Relaxed structures from a DFT study of HF adsorbed on Cu(100), with half a layer of Cl in fourfold hollows (c(2×2))

They can include metastable forms and reference structures, such as a clean host or a free molecule. Learned potentials proposed many of the starting structures, and made any amorphous part.

A slab (Cl8Cu64FH), relaxed in r2SCAN+rVV10 with the first 32 atoms held:
74
Lattice="10.07 0 0 0 10.07 0 0 0 24" pbc="T T F"
Cu 1.259 1.259 5
Cu 3.776 1.259 5
Cu 6.294 1.259 5
Cu 8.811 1.259 5
Cu 1.259 3.776 5
Cu 3.776 3.776 5
Cu 6.294 3.776 5
Cu 8.811 3.776 5
Cu 1.259 6.294 5
Cu 3.776 6.294 5
Cu 6.294 6.294 5
Cu 8.811 6.294 5
Cu 1.259 8.811 5
Cu 3.776 8.811 5
Cu 6.294 8.811 5
Cu 8.811 8.811 5
Cu 0 0 6.78
Cu 2.518 0 6.78
Cu 5.035 0 6.78
Cu 7.553 0 6.78
Cu 0 2.518 6.78
Cu 2.518 2.518 6.78
Cu 5.035 2.518 6.78
Cu 7.553 2.518 6.78
Cu 0 5.035 6.78
Cu 2.518 5.035 6.78
Cu 5.035 5.035 6.78
Cu 7.553 5.035 6.78
Cu 0 7.553 6.78
Cu 2.518 7.553 6.78
Cu 5.035 7.553 6.78
Cu 7.553 7.553 6.78
Cu 1.261 1.257 8.582
Cu 3.776 1.26 8.568
Cu 6.293 1.257 8.582
Cu 8.812 1.259 8.568
Cu 1.259 3.777 8.568
Cu 3.776 3.778 8.583
Cu 6.294 3.777 8.568
Cu 8.812 3.776 8.59
Cu 1.259 6.295 8.582
Cu 3.776 6.295 8.567
Cu 6.295 6.295 8.582
Cu 8.812 6.293 8.57
Cu 1.258 8.811 8.569
Cu 3.776 8.813 8.583
Cu 6.295 8.811 8.569
Cu 8.812 8.809 8.583
Cu 0 0 10.366
Cu 2.517 0.003 10.367
Cu 5.036 0.003 10.367
Cu 7.553 0 10.366
Cu 0.001 2.516 10.362
Cu 2.518 2.52 10.366
Cu 5.035 2.519 10.366
Cu 7.552 2.516 10.362
Cu 0 5.033 10.367
Cu 2.518 5.036 10.365
Cu 5.035 5.036 10.365
Cu 7.553 5.032 10.367
Cu -0.001 7.551 10.37
Cu 2.518 7.555 10.364
Cu 5.035 7.555 10.364
Cu 7.554 7.551 10.37
Cl 1.253 1.27 12.015
Cl 6.301 1.27 12.015
Cl 3.777 3.774 12.017
Cl 1.271 6.293 12.007
Cl 6.282 6.293 12.007
Cl 3.777 8.821 12.013
Cl 8.812 8.819 12.003
Cl 8.812 3.788 12.068
H 8.813 5.444 13.681
F 8.812 6.262 14.119

A slab (Cl8Cu64FH), relaxed in r2SCAN+rVV10 with the first 32 atoms held:
74
Lattice="10.07 0 0 0 10.07 0 0 0 24" pbc="T T F"
Cu 1.259 1.259 5
Cu 3.776 1.259 5
Cu 6.294 1.259 5
Cu 8.811 1.259 5
Cu 1.259 3.776 5
Cu 3.776 3.776 5
Cu 6.294 3.776 5
Cu 8.811 3.776 5
Cu 1.259 6.294 5
Cu 3.776 6.294 5
Cu 6.294 6.294 5
Cu 8.811 6.294 5
Cu 1.259 8.811 5
Cu 3.776 8.811 5
Cu 6.294 8.811 5
Cu 8.811 8.811 5
Cu 0 0 6.78
Cu 2.518 0 6.78
Cu 5.035 0 6.78
Cu 7.553 0 6.78
Cu 0 2.518 6.78
Cu 2.518 2.518 6.78
Cu 5.035 2.518 6.78
Cu 7.553 2.518 6.78
Cu 0 5.035 6.78
Cu 2.518 5.035 6.78
Cu 5.035 5.035 6.78
Cu 7.553 5.035 6.78
Cu 0 7.553 6.78
Cu 2.518 7.553 6.78
Cu 5.035 7.553 6.78
Cu 7.553 7.553 6.78
Cu 1.26 1.259 8.583
Cu 3.778 1.259 8.568
Cu 6.295 1.259 8.583
Cu 8.812 1.259 8.567
Cu 1.259 3.777 8.569
Cu 3.774 3.775 8.582
Cu 6.294 3.777 8.568
Cu 8.813 3.777 8.582
Cu 1.257 6.294 8.582
Cu 3.777 6.294 8.568
Cu 6.293 6.294 8.589
Cu 8.81 6.294 8.57
Cu 1.259 8.811 8.569
Cu 3.774 8.813 8.582
Cu 6.294 8.811 8.568
Cu 8.813 8.811 8.583
Cu 0.002 0.001 10.364
Cu 2.52 -0.001 10.366
Cu 5.037 0.001 10.365
Cu 7.553 0 10.365
Cu 0.002 2.517 10.364
Cu 2.52 2.519 10.366
Cu 5.037 2.517 10.365
Cu 7.553 2.518 10.365
Cu 2.517 5.036 10.366
Cu 5.034 5.034 10.361
Cu 7.55 5.036 10.367
Cu 10.068 5.036 10.37
Cu 2.517 7.552 10.366
Cu 5.034 7.554 10.361
Cu 7.55 7.552 10.367
Cu 10.068 7.552 10.37
Cl 1.268 1.259 12.013
Cl 6.292 1.259 12.016
Cl 3.787 3.783 12.014
Cl 8.81 3.765 12.007
Cl 1.267 6.294 12.002
Cl 3.787 8.805 12.014
Cl 8.81 8.823 12.007
Cl 6.304 6.294 12.067
H 7.964 6.29 13.682
F 8.783 6.292 14.12

A slab (Cl8Cu64FH), relaxed in r2SCAN+rVV10 with the first 32 atoms held:
74
Lattice="10.07 0 0 0 10.07 0 0 0 24" pbc="T T F"
Cu 1.259 1.259 5
Cu 3.776 1.259 5
Cu 6.294 1.259 5
Cu 8.811 1.259 5
Cu 1.259 3.776 5
Cu 3.776 3.776 5
Cu 6.294 3.776 5
Cu 8.811 3.776 5
Cu 1.259 6.294 5
Cu 3.776 6.294 5
Cu 6.294 6.294 5
Cu 8.811 6.294 5
Cu 1.259 8.811 5
Cu 3.776 8.811 5
Cu 6.294 8.811 5
Cu 8.811 8.811 5
Cu 0 0 6.78
Cu 2.518 0 6.78
Cu 5.035 0 6.78
Cu 7.553 0 6.78
Cu 0 2.518 6.78
Cu 2.518 2.518 6.78
Cu 5.035 2.518 6.78
Cu 7.553 2.518 6.78
Cu 0 5.035 6.78
Cu 2.518 5.035 6.78
Cu 5.035 5.035 6.78
Cu 7.553 5.035 6.78
Cu 0 7.553 6.78
Cu 2.518 7.553 6.78
Cu 5.035 7.553 6.78
Cu 7.553 7.553 6.78
Cu 1.261 1.26 8.582
Cu 3.776 1.258 8.569
Cu 6.293 1.258 8.582
Cu 8.811 1.259 8.568
Cu 1.258 3.776 8.568
Cu 3.775 3.776 8.583
Cu 6.293 3.776 8.567
Cu 8.81 3.776 8.583
Cu 1.261 6.293 8.582
Cu 3.776 6.295 8.569
Cu 6.293 6.295 8.582
Cu 8.811 6.294 8.568
Cu 1.259 8.812 8.568
Cu 3.778 8.812 8.583
Cu 6.295 8.812 8.57
Cu 8.812 8.812 8.59
Cu 0.001 0.001 10.362
Cu 2.518 0 10.366
Cu 5.037 -0.001 10.37
Cu 7.555 0 10.367
Cu 2.515 2.517 10.367
Cu 5.033 2.518 10.364
Cu 7.552 2.518 10.365
Cu 10.068 2.518 10.366
Cu 2.515 5.036 10.367
Cu 5.033 5.035 10.364
Cu 7.552 5.035 10.366
Cu 10.068 5.035 10.366
Cu 0.001 7.552 10.362
Cu 2.518 7.553 10.366
Cu 5.037 7.554 10.37
Cu 7.555 7.553 10.367
Cl 1.247 1.251 12.015
Cl 6.294 1.272 12.008
Cl 3.766 3.776 12.013
Cl 8.814 3.776 12.017
Cl 1.247 6.301 12.015
Cl 6.294 6.281 12.008
Cl 3.769 8.811 12.003
Cl 8.797 8.811 12.069
H 7.133 8.799 13.687
F 6.316 8.804 14.127

A slab (Cl8Cu64FH), relaxed in rev-vdW-DF2 with the first 32 atoms held:
74
Lattice="10.204 0 0 0 10.204 0 0 0 24.3192" pbc="T T F"
Cu 1.276 1.276 5.066
Cu 3.826 1.276 5.066
Cu 6.378 1.276 5.066
Cu 8.928 1.276 5.066
Cu 1.276 3.826 5.066
Cu 3.826 3.826 5.066
Cu 6.378 3.826 5.066
Cu 8.928 3.826 5.066
Cu 1.276 6.378 5.066
Cu 3.826 6.378 5.066
Cu 6.378 6.378 5.066
Cu 8.928 6.378 5.066
Cu 1.276 8.928 5.066
Cu 3.826 8.928 5.066
Cu 6.378 8.928 5.066
Cu 8.928 8.928 5.066
Cu 0 0 6.87
Cu 2.551 0 6.87
Cu 5.102 0 6.87
Cu 7.653 0 6.87
Cu 0 2.551 6.87
Cu 2.551 2.551 6.87
Cu 5.102 2.551 6.87
Cu 7.653 2.551 6.87
Cu 0 5.102 6.87
Cu 2.551 5.102 6.87
Cu 5.102 5.102 6.87
Cu 7.653 5.102 6.87
Cu 0 7.653 6.87
Cu 2.551 7.653 6.87
Cu 5.102 7.653 6.87
Cu 7.653 7.653 6.87
Cu 1.278 1.273 8.691
Cu 3.827 1.278 8.679
Cu 6.376 1.273 8.691
Cu 8.929 1.275 8.679
Cu 1.276 3.827 8.678
Cu 3.827 3.828 8.693
Cu 6.378 3.827 8.678
Cu 8.929 3.825 8.7
Cu 1.275 6.379 8.692
Cu 3.827 6.379 8.678
Cu 6.378 6.379 8.692
Cu 8.929 6.376 8.68
Cu 1.275 8.929 8.679
Cu 3.827 8.93 8.693
Cu 6.378 8.929 8.679
Cu 8.929 8.927 8.693
Cu 0 -0.001 10.494
Cu 2.55 0.004 10.494
Cu 5.104 0.004 10.494
Cu 7.654 -0.001 10.494
Cu 0.001 2.549 10.488
Cu 7.652 2.549 10.488
Cu 2.552 2.554 10.493
Cu 5.102 2.554 10.493
Cu 0 5.099 10.495
Cu 2.551 5.104 10.493
Cu 5.102 5.104 10.493
Cu 7.654 5.099 10.495
Cu -0.001 7.651 10.496
Cu 2.552 7.656 10.491
Cu 5.101 7.656 10.491
Cu 7.654 7.651 10.496
Cl 1.291 6.382 12.148
Cl 6.363 6.382 12.148
Cl 8.929 8.933 12.146
Cl 1.264 1.291 12.156
Cl 6.389 1.291 12.156
Cl 3.827 3.825 12.158
Cl 8.929 3.85 12.211
Cl 3.827 8.946 12.154
H 8.93 5.425 13.931
F 8.929 6.219 14.432

A slab (Cl8Cu64FH), relaxed in vdW-DF2 with the first 32 atoms held:
74
Lattice="10.6168 0 0 0 10.6168 0 0 0 25.3032" pbc="T T F"
Cu 1.327 1.327 5.271
Cu 3.981 1.327 5.271
Cu 6.636 1.327 5.271
Cu 9.289 1.327 5.271
Cu 1.327 3.981 5.271
Cu 3.981 3.981 5.271
Cu 6.636 3.981 5.271
Cu 9.289 3.981 5.271
Cu 1.327 6.636 5.271
Cu 3.981 6.636 5.271
Cu 6.636 6.636 5.271
Cu 9.289 6.636 5.271
Cu 1.327 9.289 5.271
Cu 3.981 9.289 5.271
Cu 6.636 9.289 5.271
Cu 9.289 9.289 5.271
Cu 0 0 7.148
Cu 2.655 0 7.148
Cu 5.308 0 7.148
Cu 7.963 0 7.148
Cu 0 2.655 7.148
Cu 2.655 2.655 7.148
Cu 5.308 2.655 7.148
Cu 7.963 2.655 7.148
Cu 0 5.308 7.148
Cu 2.655 5.308 7.148
Cu 5.308 5.308 7.148
Cu 7.963 5.308 7.148
Cu 0 7.963 7.148
Cu 2.655 7.963 7.148
Cu 5.308 7.963 7.148
Cu 7.963 7.963 7.148
Cu 1.341 1.313 9.037
Cu 6.622 1.313 9.037
Cu 9.29 1.321 9.028
Cu 3.982 1.35 9.044
Cu 1.337 3.995 9.04
Cu 6.627 3.995 9.04
Cu 9.29 3.972 9.039
Cu 1.316 6.626 9.043
Cu 3.982 6.635 9.035
Cu 6.647 6.626 9.043
Cu 9.29 6.648 9.049
Cu 1.318 9.298 9.039
Cu 3.982 9.283 9.029
Cu 6.645 9.298 9.039
Cu 9.29 9.278 9.049
Cu 3.982 3.982 9.055
Cu 0.03 0.018 10.912
Cu 2.632 0.014 10.894
Cu 5.331 0.014 10.894
Cu 7.933 0.018 10.912
Cu 2.664 2.665 10.924
Cu 5.299 2.666 10.924
Cu 7.995 2.673 10.859
Cu 10.585 2.673 10.859
Cu 0.015 5.304 10.909
Cu 2.625 5.336 10.922
Cu 5.338 5.336 10.922
Cu 7.948 5.304 10.909
Cu 2.688 7.998 10.874
Cu 5.275 7.998 10.874
Cu 7.973 7.963 10.927
Cu 10.607 7.963 10.927
Cl 3.981 4.164 12.643
Cl 9.29 9.494 12.618
Cl 1.177 1.683 12.664
Cl 6.786 1.683 12.664
Cl 1.48 6.965 12.659
Cl 6.483 6.965 12.659
Cl 3.982 9.799 12.693
Cl 9.29 4.538 12.778
H 9.29 6.216 14.376
F 9.29 7.04 14.832

A slab (Cl8Cu64), relaxed in vdW-DF2 with the first 32 atoms held:
72
Lattice="10.6168 0 0 0 10.6168 0 0 0 25.3032" pbc="T T F"
Cu 1.327 1.327 5.271
Cu 3.981 1.327 5.271
Cu 6.636 1.327 5.271
Cu 9.289 1.327 5.271
Cu 1.327 3.981 5.271
Cu 3.981 3.981 5.271
Cu 6.636 3.981 5.271
Cu 9.289 3.981 5.271
Cu 1.327 6.636 5.271
Cu 3.981 6.636 5.271
Cu 6.636 6.636 5.271
Cu 9.289 6.636 5.271
Cu 1.327 9.289 5.271
Cu 3.981 9.289 5.271
Cu 6.636 9.289 5.271
Cu 9.289 9.289 5.271
Cu 0 0 7.148
Cu 2.655 0 7.148
Cu 5.308 0 7.148
Cu 7.963 0 7.148
Cu 0 2.655 7.148
Cu 2.655 2.655 7.148
Cu 5.308 2.655 7.148
Cu 7.963 2.655 7.148
Cu 0 5.308 7.148
Cu 2.655 5.308 7.148
Cu 5.308 5.308 7.148
Cu 7.963 5.308 7.148
Cu 0 7.963 7.148
Cu 2.655 7.963 7.148
Cu 5.308 7.963 7.148
Cu 7.963 7.963 7.148
Cu 1.327 1.329 9.043
Cu 3.982 1.326 9.041
Cu 6.636 1.329 9.043
Cu 9.29 1.325 9.04
Cu 1.328 3.98 9.041
Cu 3.982 3.983 9.044
Cu 6.635 3.98 9.041
Cu 9.29 3.984 9.043
Cu 1.328 6.638 9.043
Cu 3.982 6.633 9.041
Cu 6.635 6.638 9.043
Cu 9.29 6.634 9.041
Cu 1.327 9.288 9.041
Cu 3.982 9.293 9.043
Cu 6.636 9.288 9.041
Cu 9.29 9.291 9.044
Cu 0.007 2.65 10.905
Cu 7.956 2.65 10.905
Cu 2.65 2.652 10.907
Cu 5.313 2.652 10.907
Cu 2.659 5.306 10.907
Cu 5.305 5.306 10.907
Cu 7.97 5.303 10.905
Cu 10.61 5.303 10.905
Cu 0.005 7.96 10.907
Cu 2.648 7.958 10.905
Cu 5.315 7.958 10.905
Cu 7.958 7.96 10.907
Cu 2.662 10.612 10.905
Cu 5.301 10.612 10.905
Cu 7.967 10.615 10.907
Cu 10.613 10.615 10.907
Cl 1.351 1.256 12.651
Cl 6.612 1.256 12.651
Cl 3.981 3.932 12.651
Cl 9.29 3.886 12.651
Cl 1.304 6.564 12.651
Cl 6.659 6.563 12.651
Cl 3.982 9.195 12.652
Cl 9.29 9.242 12.651
